Relaxed point defects in GaGeS (R-3m)

Each is one defect in a periodic cell, named by the atoms that it adds and removes. Nearby atoms may have rearranged, and its site needn't be the most stable one. Unless it was free, the lattice is the bulk crystal's, which may come from another functional.

One Ga vacancy (Ga15Ge16S16, charge -1), relaxed in r2SCAN+rVV10:
47
Lattice="1.8826 -9.7825 0 -9.4132 -3.2608 0 0 -4.3478 -10.8158" pbc="T T T"
Ge -7.898 -12.838 -10.628
Ge -1.581 -9.441 -10.36
Ge -0.154 -6.953 -10.367
Ge -5.677 -16.376 -10.304
Ge -3.721 -12.984 -10.303
Ge 0.038 -13.05 -10.313
Ge -5.62 -9.814 -10.327
Ge -3.787 -6.511 -10.308
Ga -7.62 -13.03 -8.143
Ga -3.769 -13.059 -7.895
Ga -0.012 -13.06 -7.889
Ga -5.668 -9.81 -7.903
Ga -1.874 -9.751 -7.933
Ga -7.545 -6.554 -7.892
Ga -0.047 -6.573 -7.936
Ga -3.78 -6.538 -7.874
S -5.712 -14.12 -7.05
S -7.548 -10.912 -6.977
S -3.749 -10.874 -6.955
S 0.004 -10.881 -6.963
S -5.662 -7.638 -6.906
S -1.916 -7.613 -6.858
S -3.782 -4.364 -6.903
S -0.009 -4.398 -6.946
S -7.541 -13.078 -3.798
S -3.812 -13.023 -3.779
S -5.645 -9.757 -3.781
S -1.9 -9.708 -3.772
S -3.713 -6.458 -3.788
S -1.945 -3.193 -3.84
S -7.518 -6.562 -3.703
S 0.073 -6.466 -3.681
Ga -3.733 -4.254 -2.85
Ga -7.507 -10.924 -2.804
Ga -0.041 -10.901 -2.849
Ga -3.772 -10.838 -2.847
Ga -5.574 -7.56 -2.807
Ga -1.829 -7.538 -2.808
Ga -7.545 -4.383 -2.817
Ge 0.165 -4.401 -2.178
Ge -3.768 -10.866 -0.417
Ge -7.487 -10.815 -0.383
Ge -5.676 -7.673 -0.387
Ge -1.781 -7.446 -0.381
Ge -7.618 -4.516 -0.39
Ge -3.702 -4.347 -0.418
Ge -1.853 -1.131 -0.416

One Ga vacancy (Ga15Ge16S16, charge -3), loosely relaxed in r2SCAN+rVV10:
47
Lattice="1.8826 -9.7825 0 -9.4132 -3.2608 0 0 -4.3478 -10.8158" pbc="T T T"
Ge -1.738 -9.711 -10.453
Ge -7.68 -12.955 -10.446
Ge -5.637 -9.778 -10.352
Ge 0.012 -6.684 -10.433
Ge -3.751 -6.531 -10.353
Ge -5.661 -16.302 -10.306
Ge 0.001 -13.054 -10.324
Ge -3.773 -13.029 -10.321
Ga -7.559 -13.047 -8.016
Ga -1.862 -9.786 -8.023
Ga -0.01 -6.553 -8.002
Ga -3.781 -13.072 -7.909
Ga -0.001 -13.067 -7.905
Ga -5.652 -9.816 -7.941
Ga -3.771 -6.554 -7.934
Ga -7.538 -6.546 -7.891
S -5.673 -14.142 -6.955
S -7.532 -10.89 -6.969
S -3.75 -10.887 -6.974
S -0.002 -10.883 -6.965
S -1.887 -7.634 -6.965
S -5.642 -7.647 -6.933
S -3.779 -4.385 -6.933
S 0.002 -4.384 -6.939
S -7.371 -6.414 -3.867
S -1.992 -3.164 -3.869
S -7.529 -13.089 -3.781
S -3.805 -12.964 -3.795
S -1.946 -9.754 -3.791
S -5.68 -9.746 -3.764
S 0.012 -6.644 -3.826
S -3.699 -6.466 -3.779
Ga -7.617 -10.896 -2.861
Ga -0.05 -10.923 -2.88
Ga -1.798 -7.578 -2.861
Ga -5.65 -7.488 -2.874
Ga -7.499 -4.4 -2.863
Ga -3.72 -4.232 -2.894
Ga -3.801 -10.825 -2.841
Ge -0.006 -4.337 -1.011
Ge -3.742 -4.365 -0.458
Ge -3.771 -10.864 -0.414
Ge -7.533 -10.843 -0.424
Ge -5.672 -7.62 -0.44
Ge -1.884 -7.594 -0.43
Ge -7.551 -4.345 -0.428
Ge -1.85 -1.093 -0.44

One Ge vacancy (Ga16Ge15S16, charge +2), relaxed in r2SCAN+rVV10:
47
Lattice="1.8826 -9.7825 0 -9.4132 -3.2608 0 0 -4.3478 -10.8158" pbc="T T T"
Ge -5.763 -16.202 -10.329
Ge 0.034 -13.17 -10.318
Ge -3.933 -13.018 -10.336
Ge -8.239 -12.637 -10.323
Ge -1.519 -9.839 -10.271
Ge -5.527 -9.75 -10.334
Ge 0.235 -6.8 -10.267
Ge -3.716 -6.555 -10.306
Ga -7.663 -12.986 -7.926
Ga -3.827 -13.02 -7.903
Ga -0.086 -13.033 -7.867
Ga -5.652 -9.79 -7.892
Ga -7.515 -6.476 -7.893
Ga -3.761 -6.542 -7.882
Ga -1.88 -9.803 -7.838
Ga 0.024 -6.632 -7.81
S -5.753 -14.08 -7.007
S -3.77 -10.868 -6.916
S -0.02 -10.911 -6.853
S -5.668 -7.604 -6.947
S -1.893 -7.633 -6.871
S -3.831 -4.359 -6.945
S -7.486 -10.875 -6.831
S -0.01 -4.376 -6.849
Ga -0.001 -4.321 -4.34
S -7.453 -6.434 -4.001
S -1.96 -3.191 -3.979
S -5.601 -9.781 -3.859
S 0.01 -6.564 -3.898
S -3.71 -13.051 -3.814
S -7.486 -12.988 -3.834
S -1.83 -9.791 -3.791
S -3.768 -6.56 -3.825
Ga -3.717 -10.881 -2.862
Ga 0.091 -10.853 -2.868
Ga -7.472 -10.809 -2.876
Ga -5.685 -7.634 -2.904
Ga -1.885 -7.611 -2.861
Ga -3.713 -4.398 -2.875
Ga -7.508 -4.31 -2.891
Ge -5.898 -7.595 -0.466
Ge -7.447 -4.333 -0.451
Ge -3.726 -10.901 -0.432
Ge -7.66 -10.661 -0.436
Ge -1.862 -7.69 -0.424
Ge -3.471 -4.411 -0.442
Ge -1.684 -1.308 -0.434

One Ge vacancy (Ga16Ge15S16, charge -2), relaxed in r2SCAN+rVV10:
47
Lattice="1.8826 -9.7825 0 -9.4132 -3.2608 0 0 -4.3478 -10.8158" pbc="T T T"
Ge -7.945 -12.809 -10.562
Ge -5.716 -16.371 -10.365
Ge -3.747 -12.957 -10.377
Ge 0.03 -13.037 -10.359
Ge -5.635 -9.815 -10.375
Ge -1.551 -9.403 -10.396
Ge -0.169 -7.015 -10.43
Ge -3.795 -6.503 -10.372
Ga -7.515 -13.099 -8.129
Ga -3.761 -13.079 -7.955
Ga -5.678 -9.83 -7.955
Ga -1.862 -9.773 -7.975
Ga -0.022 -6.589 -7.995
Ga -0.003 -13.042 -7.933
Ga -7.533 -6.563 -7.94
Ga -3.759 -6.564 -7.942
S -5.607 -14.185 -6.989
S -7.525 -10.919 -6.994
S -3.761 -10.895 -7.008
S 0.006 -10.896 -6.964
S -5.644 -7.654 -6.979
S -3.764 -4.385 -6.975
S -0.005 -4.395 -6.998
S -1.909 -7.625 -6.907
S 0.046 -6.571 -3.871
S -7.411 -6.47 -3.915
S -1.933 -3.195 -3.881
S -7.532 -13.074 -3.825
S -3.79 -12.999 -3.811
S -5.646 -9.756 -3.822
S -1.903 -9.719 -3.802
S -3.707 -6.453 -3.815
Ga -7.558 -10.894 -2.869
Ga -0.034 -10.9 -2.882
Ga -3.773 -10.829 -2.876
Ga -5.615 -7.531 -2.878
Ga -1.799 -7.532 -2.87
Ga -7.518 -4.402 -2.89
Ga -3.722 -4.253 -2.878
Ga 0.125 -4.339 -2.4
Ge -3.791 -10.858 -0.454
Ge -7.517 -10.767 -0.436
Ge -5.734 -7.669 -0.448
Ge -1.777 -7.412 -0.435
Ge -7.641 -4.531 -0.45
Ge -3.707 -4.353 -0.447
Ge -1.848 -1.124 -0.45

One Ge vacancy (Ga16Ge15S16, charge -4), relaxed in r2SCAN+rVV10:
47
Lattice="1.8826 -9.7825 0 -9.4132 -3.2608 0 0 -4.3478 -10.8158" pbc="T T T"
Ge -7.842 -12.889 -10.493
Ge -5.663 -16.346 -10.397
Ge 0.013 -13.119 -10.405
Ge -3.793 -13.029 -10.38
Ge -5.71 -9.738 -10.439
Ge -1.596 -9.661 -10.44
Ge -3.673 -6.502 -10.407
Ga -0.059 -6.565 -8.387
Ga -7.552 -13.065 -8.062
Ga -3.784 -13.097 -7.958
Ga 0.024 -13.037 -7.976
Ga -5.712 -9.863 -8.01
Ga -1.925 -9.82 -8.035
Ga -7.564 -6.555 -7.975
Ga -3.774 -6.595 -7.984
S -5.647 -14.178 -6.988
S -7.549 -10.925 -7.034
S -3.809 -10.933 -7.001
S -0.02 -10.9 -6.971
S -5.678 -7.662 -7.008
S -1.941 -7.676 -7.008
S -3.764 -4.387 -7.002
S -0.006 -4.352 -7.025
S -7.51 -13.014 -3.854
S -3.72 -12.978 -3.828
S -5.649 -9.748 -3.825
S -1.882 -9.736 -3.838
S -7.468 -6.456 -3.816
S -3.733 -6.466 -3.818
S 0.004 -6.511 -3.788
S -1.862 -3.208 -3.791
Ga -3.746 -10.817 -2.867
Ga -7.553 -10.876 -2.847
Ga 0.021 -10.849 -2.765
Ga -1.852 -7.578 -2.846
Ga -5.634 -7.539 -2.841
Ga -7.485 -4.31 -2.794
Ga -3.702 -4.266 -2.815
Ga 0.057 -4.298 -2.433
Ge -3.739 -10.891 -0.445
Ge -7.541 -10.792 -0.418
Ge -5.74 -7.633 -0.419
Ge -1.87 -7.571 -0.425
Ge -7.803 -4.47 -0.39
Ge -3.695 -4.397 -0.386
Ge -1.578 -1.237 -0.334
Ge 0.004 -3.249 -0.007

One Ge vacancy (Ga16Ge15S16, charge +1, atomic moments summing to 0.6 μB), loosely relaxed in r2SCAN+rVV10:
47
Lattice="1.8826 -9.7825 0 -9.4132 -3.2608 0 0 -4.3478 -10.8158" pbc="T T T"
Ge -3.873 -13.004 -10.357
Ge -8.102 -12.768 -10.395
Ge -5.732 -16.298 -10.324
Ge 0.032 -13.123 -10.331
Ge -5.566 -9.784 -10.334
Ge -1.469 -9.662 -10.316
Ge 0.039 -6.898 -10.3
Ge -3.742 -6.548 -10.324
Ga -7.616 -13.007 -7.976
Ga -3.8 -13.017 -7.925
Ga -0.08 -13.012 -7.884
Ga -5.654 -9.803 -7.897
Ga -1.839 -9.759 -7.877
Ga -0.002 -6.622 -7.855
Ga -7.498 -6.488 -7.885
Ga -3.747 -6.541 -7.895
S -5.701 -14.092 -7.002
S -3.733 -10.854 -6.957
S -7.498 -10.884 -6.863
S -0.002 -10.892 -6.869
S -5.645 -7.617 -6.941
S -3.814 -4.355 -6.947
S -1.903 -7.621 -6.843
S -0.012 -4.36 -6.837
Ga -0.002 -4.314 -4.358
S -7.446 -6.442 -3.983
S -1.966 -3.184 -3.951
S -5.607 -9.787 -3.862
S 0.021 -6.55 -3.864
S -3.748 -13.057 -3.789
S -7.5 -13.002 -3.834
S -1.851 -9.769 -3.783
S -3.769 -6.542 -3.825
Ga -3.733 -10.876 -2.853
Ga -5.673 -7.639 -2.887
Ga -3.735 -4.383 -2.857
Ga -7.461 -10.834 -2.84
Ga 0.067 -10.837 -2.849
Ga -1.885 -7.584 -2.845
Ga -7.543 -4.332 -2.842
Ge -5.856 -7.624 -0.452
Ge -3.75 -10.901 -0.423
Ge -7.583 -10.73 -0.403
Ge -1.834 -7.573 -0.403
Ge -7.544 -4.435 -0.4
Ge -3.543 -4.402 -0.427
Ge -1.762 -1.227 -0.418

One Ge vacancy (Ga16Ge15S16, charge -1, atomic moments summing to 0.6 μB), loosely relaxed in r2SCAN+rVV10:
47
Lattice="1.8826 -9.7825 0 -9.4132 -3.2608 0 0 -4.3478 -10.8158" pbc="T T T"
Ge -8.022 -12.765 -10.453
Ge -5.738 -16.286 -10.357
Ge -3.835 -12.985 -10.37
Ge -5.599 -9.771 -10.363
Ge -1.5 -9.573 -10.37
Ge 0.002 -6.977 -10.395
Ge -3.757 -6.527 -10.36
Ge 0.01 -13.092 -10.346
Ga -7.575 -13.053 -8.014
Ga -3.793 -13.062 -7.94
Ga -0.012 -13.07 -7.909
Ga -5.663 -9.819 -7.932
Ga -1.854 -9.794 -7.937
Ga -3.768 -6.561 -7.931
Ga -0.014 -6.586 -7.948
Ga -7.554 -6.55 -7.924
S -5.668 -14.154 -6.991
S -3.758 -10.889 -6.979
S -5.659 -7.64 -6.975
S -3.796 -4.383 -6.975
S -0.008 -4.4 -6.971
S -7.514 -10.888 -6.933
S -0.001 -10.926 -6.917
S -1.91 -7.632 -6.911
S 0.018 -6.556 -3.901
S -7.44 -6.442 -3.94
S -1.907 -3.203 -3.922
S -7.512 -13.035 -3.838
S -3.749 -13.004 -3.822
S -5.641 -9.75 -3.846
S -1.88 -9.748 -3.816
S -3.726 -6.489 -3.834
Ga 0.009 -10.903 -2.916
Ga -7.564 -10.849 -2.915
Ga -3.762 -10.833 -2.89
Ga -1.809 -7.56 -2.901
Ga -5.655 -7.532 -2.924
Ga -7.499 -4.371 -2.913
Ga -3.689 -4.284 -2.916
Ga 0.067 -4.315 -2.485
Ge -3.76 -10.878 -0.466
Ge -7.596 -10.743 -0.472
Ge -5.794 -7.615 -0.483
Ge -1.827 -7.53 -0.458
Ge -7.571 -4.436 -0.468
Ge -3.607 -4.375 -0.476
Ge -1.779 -1.2 -0.476

One Ge vacancy (Ga16Ge15S16, charge -3, atomic moments summing to 0.6 μB), loosely relaxed in r2SCAN+rVV10:
47
Lattice="1.8826 -9.7825 0 -9.4132 -3.2608 0 0 -4.3478 -10.8158" pbc="T T T"
Ge -7.983 -12.785 -10.609
Ge -1.522 -9.515 -10.48
Ge -0.061 -6.986 -10.519
Ge -5.687 -16.33 -10.359
Ge -3.769 -12.999 -10.37
Ge 0.022 -13.045 -10.375
Ge -5.632 -9.798 -10.389
Ge -3.758 -6.525 -10.383
Ga -7.546 -13.071 -8.164
Ga -1.892 -9.807 -8.062
Ga -0.02 -6.555 -8.079
Ga -3.767 -13.086 -7.953
Ga 0.006 -13.035 -7.952
Ga -5.674 -9.839 -7.968
Ga -3.749 -6.571 -7.957
Ga -7.531 -6.555 -7.938
S -5.626 -14.174 -6.997
S -7.538 -10.9 -7.013
S -3.779 -10.915 -6.995
S -0.007 -10.89 -6.991
S -5.638 -7.654 -6.98
S -1.894 -7.644 -6.97
S -3.757 -4.391 -6.983
S -0.001 -4.37 -6.991
S -7.532 -13.07 -3.815
S -3.781 -12.987 -3.827
S -5.651 -9.748 -3.806
S -1.912 -9.735 -3.827
S 0.025 -6.573 -3.812
S -7.426 -6.456 -3.838
S -3.704 -6.456 -3.815
S -1.934 -3.195 -3.847
Ga -0.042 -10.894 -2.858
Ga -3.772 -10.828 -2.869
Ga -7.501 -4.365 -2.856
Ga -3.727 -4.253 -2.857
Ga -7.563 -10.896 -2.841
Ga -1.82 -7.569 -2.848
Ga -5.608 -7.519 -2.848
Ga 0.085 -4.33 -2.247
Ge -3.77 -10.868 -0.447
Ge -7.521 -10.75 -0.412
Ge -5.746 -7.668 -0.424
Ge -1.842 -7.486 -0.421
Ge -7.614 -4.439 -0.428
Ge -3.686 -4.386 -0.429
Ge -1.812 -1.123 -0.43

One S vacancy (Ga16Ge16S15, charge -2), loosely relaxed in r2SCAN+rVV10:
47
Lattice="1.8826 -9.7825 0 -9.4132 -3.2608 0 0 -4.3478 -10.8158" pbc="T T T"
Ge -3.795 -13.022 -10.372
Ge -5.676 -9.769 -10.389
Ge -3.763 -6.508 -10.376
Ge -5.656 -16.312 -10.329
Ge -7.55 -13.046 -10.345
Ge -1.914 -9.751 -10.349
Ge -0.014 -6.404 -10.291
Ge -0.069 -13.029 -10.236
Ga -3.839 -13.187 -7.946
Ga -7.541 -13.107 -7.909
Ga -5.59 -9.885 -7.949
Ga -1.804 -9.757 -7.915
Ga -7.578 -7.025 -7.889
Ga -3.684 -6.561 -7.941
Ga 0.221 -5.888 -7.861
Ga 0.19 -13.396 -7.714
S -1.715 -7.476 -7.057
S -5.729 -14.367 -7.044
S -3.721 -10.957 -7.013
S -7.471 -10.902 -7.033
S -0.007 -10.908 -6.999
S -5.466 -7.75 -6.974
S -3.913 -4.445 -6.972
S -7.544 -13.004 -3.896
S -3.767 -12.994 -3.904
S -5.682 -9.761 -3.854
S -1.907 -9.73 -3.877
S -7.572 -6.518 -3.908
S -3.798 -6.49 -3.898
S -1.888 -3.23 -3.882
S -0.006 -6.456 -3.79
Ga -3.781 -10.833 -2.881
Ga -0.011 -10.82 -2.9
Ga -5.676 -7.581 -2.91
Ga -1.915 -7.566 -2.873
Ga -7.53 -4.325 -2.945
Ga -3.78 -4.322 -2.92
Ga -7.545 -10.869 -2.829
Ga -0.018 -4.281 -2.807
Ge -3.786 -10.856 -0.455
Ge -5.685 -7.6 -0.488
Ge -1.895 -7.583 -0.456
Ge -7.552 -4.322 -0.536
Ge -3.79 -4.33 -0.496
Ge -1.903 -1.024 -0.487
Ge -7.587 -10.893 -0.411
Ge -0.018 -4.262 -0.363

One S vacancy (Ga16Ge16S15, charge -4), loosely relaxed in r2SCAN+rVV10:
47
Lattice="1.8826 -9.7825 0 -9.4132 -3.2608 0 0 -4.3478 -10.8158" pbc="T T T"
Ge -7.543 -13.055 -10.399
Ge -3.758 -13.041 -10.436
Ge -5.669 -9.779 -10.397
Ge -1.876 -9.79 -10.422
Ge -3.763 -6.52 -10.398
Ge -5.641 -16.285 -10.231
Ge 0.007 -13.062 -10.218
Ge -0.007 -6.476 -10.117
Ga -3.794 -13.141 -8
Ga -7.507 -13.036 -7.95
Ga -5.62 -9.839 -7.952
Ga -1.858 -9.787 -7.988
Ga -3.798 -6.604 -7.95
Ga -7.984 -6.789 -7.675
Ga -1.42 -3.563 -7.636
Ga -0.025 -5.966 -7.463
S -3.716 -10.952 -7.072
S 0 -10.799 -7.056
S -3.867 -4.436 -7.069
S -5.65 -14.106 -7.029
S -7.412 -10.938 -7.01
S -5.604 -7.716 -7.031
S -1.982 -7.71 -7.021
S -7.528 -13.015 -3.878
S -3.78 -13.024 -3.888
S -5.644 -9.755 -3.905
S -1.845 -9.762 -3.913
S -7.546 -6.492 -3.91
S -3.781 -6.491 -3.929
S 0.009 -6.47 -3.896
S -1.884 -3.236 -3.915
Ga -7.515 -10.852 -2.864
Ga -3.741 -10.835 -2.91
Ga 0.021 -10.84 -2.857
Ga -5.655 -7.585 -2.94
Ga -1.876 -7.588 -2.921
Ga -3.772 -4.329 -2.934
Ga -0.003 -4.307 -2.862
Ga -7.548 -4.315 -2.844
Ge -7.537 -10.911 -0.457
Ge -3.8 -10.894 -0.498
Ge -5.663 -7.603 -0.521
Ge -1.82 -7.638 -0.498
Ge -3.776 -4.352 -0.515
Ge -7.593 -4.314 -0.425
Ge 0.001 -4.242 -0.428
Ge -1.842 -1.078 -0.441

One S vacancy (Ga16Ge16S15, charge -3, atomic moments summing to 0.6 μB), loosely relaxed in r2SCAN+rVV10:
47
Lattice="1.8826 -9.7825 0 -9.4132 -3.2608 0 0 -4.3478 -10.8158" pbc="T T T"
Ge -7.549 -13.054 -10.364
Ge -3.768 -13.025 -10.399
Ge -5.675 -9.778 -10.389
Ge -1.899 -9.772 -10.373
Ge -3.765 -6.515 -10.389
Ge -5.635 -16.289 -10.296
Ge -0.039 -13.046 -10.246
Ge -0.007 -6.417 -10.2
Ga -3.818 -13.167 -7.967
Ga -7.521 -13.082 -7.922
Ga -5.615 -9.877 -7.949
Ga -1.847 -9.781 -7.938
Ga -3.732 -6.603 -7.948
Ga -7.738 -6.927 -7.811
Ga 0.292 -13.385 -7.706
Ga 0.116 -5.871 -7.685
S -5.681 -14.248 -7.034
S -3.731 -10.963 -7.03
S -7.451 -10.933 -7.02
S -0.005 -10.879 -7.035
S -5.536 -7.738 -7.007
S -1.854 -7.624 -7.037
S -3.883 -4.45 -7.026
S -7.535 -13.005 -3.886
S -3.77 -13.008 -3.898
S -5.661 -9.755 -3.879
S -1.874 -9.741 -3.905
S -7.559 -6.499 -3.897
S -3.801 -6.485 -3.914
S -1.887 -3.233 -3.893
S -0.001 -6.45 -3.825
Ga -3.756 -10.831 -2.903
Ga 0.005 -10.827 -2.884
Ga -5.667 -7.583 -2.915
Ga -1.905 -7.571 -2.907
Ga -7.538 -4.313 -2.894
Ga -3.776 -4.323 -2.92
Ga -7.53 -10.854 -2.846
Ga -0.012 -4.28 -2.812
Ge -3.782 -10.862 -0.485
Ge -5.674 -7.607 -0.494
Ge -1.86 -7.6 -0.489
Ge -7.565 -4.311 -0.482
Ge -3.785 -4.344 -0.498
Ge -1.876 -1.054 -0.472
Ge -7.562 -10.902 -0.434
Ge -0.011 -4.244 -0.369

One interstitial Ga atom (Ga17Ge16S16, charge +3), relaxed in r2SCAN+rVV10:
49
Lattice="1.8826 -9.7825 0 -9.4132 -3.2608 0 0 -4.3478 -10.8158" pbc="T T T"
Ge -7.505 -13.038 -10.36
Ge 0.007 -13.041 -10.362
Ge -5.659 -16.278 -10.33
Ge -5.619 -9.805 -10.312
Ge -1.84 -9.81 -10.316
Ge -3.728 -6.499 -10.318
Ge -0.013 -6.542 -10.268
Ga -3.755 -13.023 -8.485
Ga 0.099 -12.965 -7.931
Ga -7.57 -12.946 -7.927
Ga -5.752 -9.845 -7.882
Ga -1.761 -9.807 -7.88
Ga -7.509 -6.661 -7.903
Ga -3.805 -6.685 -7.898
Ga -0.067 -6.538 -7.848
S -5.477 -14.066 -7.105
S -3.896 -4.293 -7.1
S -3.744 -11.072 -7.028
S -7.573 -10.878 -6.852
S 0.084 -10.871 -6.866
S -5.66 -7.703 -6.868
S -1.919 -7.672 -6.861
S -0.012 -4.353 -6.888
Ga -3.739 -13.134 -5.773
S 0.101 -6.444 -3.953
S -5.615 -9.723 -3.882
S -1.856 -9.748 -3.887
S -3.729 -6.464 -3.893
S -7.579 -6.433 -3.93
S -7.514 -13.018 -3.835
S -1.885 -3.238 -3.84
S -3.749 -13.072 -3.566
Ga -5.682 -7.504 -2.988
Ga -1.765 -7.53 -3.019
Ga -7.496 -10.822 -2.893
Ga 0.002 -10.842 -2.864
Ga -3.74 -10.675 -2.855
Ga 0.027 -4.328 -2.894
Ga -7.696 -4.42 -2.744
Ga -3.572 -4.433 -2.75
Ge -1.771 -7.551 -0.599
Ge -5.723 -7.545 -0.58
Ge -7.526 -10.854 -0.455
Ge -3.747 -10.945 -0.473
Ge 0.013 -4.333 -0.439
Ge -1.848 -1.086 -0.432
Ge -7.535 -4.357 -0.322
Ge -3.733 -4.35 -0.337
Ge -3.744 -8.654 -0.001

One interstitial Ga atom (Ga17Ge16S16, charge -1), loosely relaxed in r2SCAN+rVV10:
49
Lattice="1.8826 -9.7825 0 -9.4132 -3.2608 0 0 -4.3478 -10.8158" pbc="T T T"
Ge -5.681 -16.317 -10.416
Ge -7.548 -13.059 -10.405
Ge -0.005 -13.08 -10.377
Ge -5.689 -9.786 -10.423
Ge -1.887 -9.804 -10.404
Ge -3.764 -6.568 -10.383
Ge -0.009 -6.55 -10.378
Ge -3.792 -13.068 -10.117
Ga 0.071 -13.204 -7.962
Ga -7.614 -13.1 -7.996
Ga -1.907 -9.729 -8.01
Ga -5.697 -9.644 -8.009
Ga -3.657 -6.657 -7.967
Ga -7.576 -6.506 -8.013
Ga 0.04 -6.547 -7.965
Ga -3.859 -13.057 -7.556
S -0.085 -10.953 -7.057
S -7.503 -10.907 -7.045
S -1.736 -7.663 -6.993
S -5.701 -7.492 -7.046
S 0.096 -4.419 -6.997
S -5.925 -14.277 -6.949
S -3.828 -10.18 -6.875
S -3.364 -4.7 -6.889
Ga -2.422 -12.162 -5.726
S -7.591 -13.041 -3.912
S -1.915 -9.774 -3.851
S -7.54 -6.548 -3.879
S -0.041 -6.53 -3.877
S -1.89 -3.269 -3.91
S -3.825 -13.068 -3.752
S -5.669 -9.786 -3.842
S -3.768 -6.566 -3.849
Ga -7.571 -10.869 -2.918
Ga -0.032 -10.883 -2.911
Ga -7.649 -4.403 -2.915
Ga -3.741 -4.397 -2.9
Ga -0.011 -4.359 -2.926
Ga -3.79 -10.823 -2.799
Ga -5.648 -7.62 -2.845
Ga -1.892 -7.621 -2.818
Ge -7.565 -10.883 -0.514
Ge -7.579 -4.357 -0.525
Ge -3.78 -4.379 -0.504
Ge -0.015 -4.362 -0.516
Ge -1.892 -1.117 -0.494
Ge -3.774 -10.834 -0.385
Ge -5.61 -7.654 -0.42
Ge -1.948 -7.666 -0.389

One interstitial Ga atom (Ga17Ge16S16, charge -3), loosely relaxed in r2SCAN+rVV10:
49
Lattice="1.8826 -9.7825 0 -9.4132 -3.2608 0 0 -4.3478 -10.8158" pbc="T T T"
Ge -5.615 -9.802 -10.458
Ge -3.809 -6.529 -10.457
Ge -0.111 -13.111 -10.406
Ge -3.68 -12.94 -10.417
Ge -1.867 -9.781 -10.416
Ge -0.001 -6.519 -10.39
Ge -5.649 -16.265 -10.302
Ge -7.532 -13.043 -10.336
Ga -1.09 -12.807 -8.155
Ga -4.435 -12.853 -8.056
Ga -1.733 -10.465 -8.064
Ga -5.601 -9.715 -8.026
Ga -0.092 -6.669 -7.956
Ga -3.813 -6.465 -8.029
Ga -7.11 -12.956 -7.919
Ga -7.616 -6.751 -7.874
S -7.414 -10.794 -7.116
S -5.604 -7.626 -7.064
S -2.031 -7.489 -7.078
S -4.436 -4.453 -7.106
S -3.826 -10.761 -7.012
S 0.281 -4.778 -6.819
S 0.074 -9.954 -6.745
S -6.53 -14.798 -6.584
Ga 0.694 -12.418 -6.588
S -3.802 -6.469 -4.015
S -1.809 -3.207 -4.047
S -3.811 -12.998 -3.922
S -1.923 -9.78 -3.909
S -5.666 -9.743 -3.892
S -7.495 -6.46 -3.864
S 0.077 -6.513 -3.938
S -7.511 -12.966 -3.825
Ga -1.889 -7.548 -3.061
Ga -0.001 -10.818 -2.957
Ga -3.777 -4.322 -3.017
Ga -3.805 -10.826 -2.889
Ga -5.632 -7.564 -2.934
Ga -7.526 -4.295 -2.864
Ga 0.062 -4.35 -2.943
Ga -7.516 -10.815 -2.806
Ge -1.858 -7.551 -0.691
Ge -3.734 -4.351 -0.577
Ge -1.902 -1.129 -0.555
Ge -3.801 -10.79 -0.481
Ge -5.647 -7.649 -0.543
Ge -7.521 -4.306 -0.455
Ge 0.011 -4.339 -0.514
Ge -7.591 -10.894 -0.381

One interstitial Ga atom (Ga17Ge16S16, charge +2, atomic moments summing to 0.7 μB), loosely relaxed in r2SCAN+rVV10:
49
Lattice="1.8826 -9.7825 0 -9.4132 -3.2608 0 0 -4.3478 -10.8158" pbc="T T T"
Ge -3.748 -12.984 -10.683
Ge -5.662 -16.281 -10.369
Ge -7.524 -13.033 -10.397
Ge 0.018 -13.043 -10.388
Ge -5.632 -9.792 -10.35
Ge -1.807 -9.815 -10.31
Ge -3.72 -6.511 -10.339
Ge -0.023 -6.547 -10.271
Ga -3.751 -13.011 -8.349
Ga -7.566 -12.995 -7.97
Ga 0.07 -13.005 -7.961
Ga -7.529 -6.622 -7.952
Ga -5.719 -9.817 -7.927
Ga -1.772 -9.797 -7.896
Ga -3.777 -6.625 -7.919
Ga -0.053 -6.554 -7.858
S -5.562 -14.107 -7.141
S -3.74 -10.961 -7.057
S -3.837 -4.311 -7.106
S -7.552 -10.892 -6.909
S 0.074 -10.892 -6.899
S -5.66 -7.666 -6.931
S -1.911 -7.664 -6.88
S -0.005 -4.361 -6.935
Ga -3.789 -13.095 -5.602
S -7.511 -13.026 -3.875
S -1.861 -9.757 -3.883
S -5.607 -9.736 -3.89
S -7.554 -6.453 -3.938
S -3.725 -6.471 -3.897
S 0.076 -6.459 -3.943
S -1.887 -3.24 -3.868
S -5.625 -3.294 -3.292
Ga -5.66 -7.525 -2.976
Ga -1.788 -7.549 -2.991
Ga -7.495 -10.835 -2.918
Ga 0.013 -10.847 -2.888
Ga 0.025 -4.321 -2.922
Ga -3.74 -10.658 -2.799
Ga -7.721 -4.443 -2.738
Ga -3.55 -4.445 -2.727
Ge -5.704 -7.558 -0.566
Ge -1.793 -7.566 -0.572
Ge -7.526 -10.85 -0.493
Ge 0.007 -4.321 -0.478
Ge -1.847 -1.088 -0.456
Ge -3.74 -10.901 -0.426
Ge -7.561 -4.361 -0.343
Ge -3.704 -4.371 -0.33
